Relaxed structures: SnSe2 on In2Se3-tet

In the stack, the two sheets are strained by up to about 3% to share a cell.

The stack (In24Se62Sn13), relaxed in r2SCAN+rVV10:
99
Lattice="13.8712 0 0 6.9356 12.0128 0 0 0 27.4212" pbc="T T F"
Se 0 0 6.986
Se 6.936 0 6.985
Se 3.468 2.002 6.985
Se 10.404 2.002 6.985
Se 6.935 4.004 6.985
Se 13.871 4.004 6.985
Se 3.468 6.006 6.985
Se 10.403 6.007 6.985
Se 6.935 8.009 6.985
Se 13.871 8.009 6.985
Se 10.403 10.011 6.985
Se 17.339 10.011 6.985
In 4.624 0 8.314
In 11.559 0 8.314
In 1.156 2.002 8.314
In 8.092 2.002 8.314
In 4.624 4.004 8.314
In 11.559 4.004 8.314
In 8.091 6.006 8.314
In 15.027 6.006 8.312
In 4.624 8.008 8.312
In 11.559 8.008 8.312
In 8.091 10.011 8.314
In 15.027 10.011 8.312
Se 2.312 0 10.001
Se 9.246 0.002 9.997
Se 5.78 2.003 9.999
Se 12.715 2.001 9.999
Se 2.314 4.004 9.996
Se 9.247 4.003 9.998
Se 5.782 6.007 9.997
Se 12.715 6.004 9.994
Se 9.247 8.007 9.999
Se 16.183 8.01 9.994
Se 5.78 10.011 10
Se 12.713 10.011 9.996
In 2.311 0 12.511
In 9.244 0.003 12.505
In 5.78 2.005 12.508
In 12.714 1.997 12.508
In 2.316 4.002 12.502
In 9.247 4.001 12.507
In 5.786 6.008 12.505
In 12.713 6.002 12.5
In 9.246 8.007 12.508
In 16.184 8.011 12.499
In 5.782 10.012 12.51
In 12.71 10.014 12.503
Se 3.473 6.014 13.747
Se 13.866 8.005 13.737
Se 0.002 0.001 13.772
Se 6.928 0.001 13.763
Se 3.473 2.004 13.767
Se 10.403 2.001 13.769
Se 6.938 4.006 13.77
Se 13.88 4 13.75
Se 10.404 5.997 13.76
Se 6.935 8.012 13.768
Se 10.399 10.005 13.766
Se 17.332 10.019 13.756
Se 12.046 0.788 17.262
Se 1.901 1.707 17.265
Se 5.643 2.629 17.263
Se 9.377 3.564 17.262
Se 13.102 4.493 17.28
Se 16.837 5.395 17.283
Se 6.708 6.323 17.263
Se 10.447 7.269 17.272
Se 14.191 8.183 17.289
Se 17.923 9.089 17.275
Se 7.779 10.026 17.261
Se 11.524 10.957 17.268
Se 15.264 11.872 17.268
Sn 0.307 0.17 18.837
Sn 4.045 1.094 18.839
Sn 7.78 2.018 18.839
Sn 11.511 2.941 18.842
Sn 15.247 3.865 18.848
Sn 5.114 4.789 18.845
Sn 8.845 5.713 18.84
Sn 6.179 8.486 18.84
Sn 9.913 9.412 18.84
Sn 13.65 10.337 18.849
Sn 17.383 11.26 18.843
Sn 12.581 6.638 18.852
Sn 16.316 7.564 18.854
Se 6.182 0.48 20.411
Se 9.912 1.406 20.41
Se 13.646 2.326 20.41
Se 3.514 3.246 20.411
Se 7.246 4.172 20.411
Se 10.974 5.098 20.412
Se 14.714 6.021 20.419
Se 4.58 6.943 20.413
Se 8.309 7.869 20.408
Se 12.046 8.796 20.414
Se 15.786 9.723 20.417
Se 19.515 10.645 20.408
Se 9.381 11.566 20.406
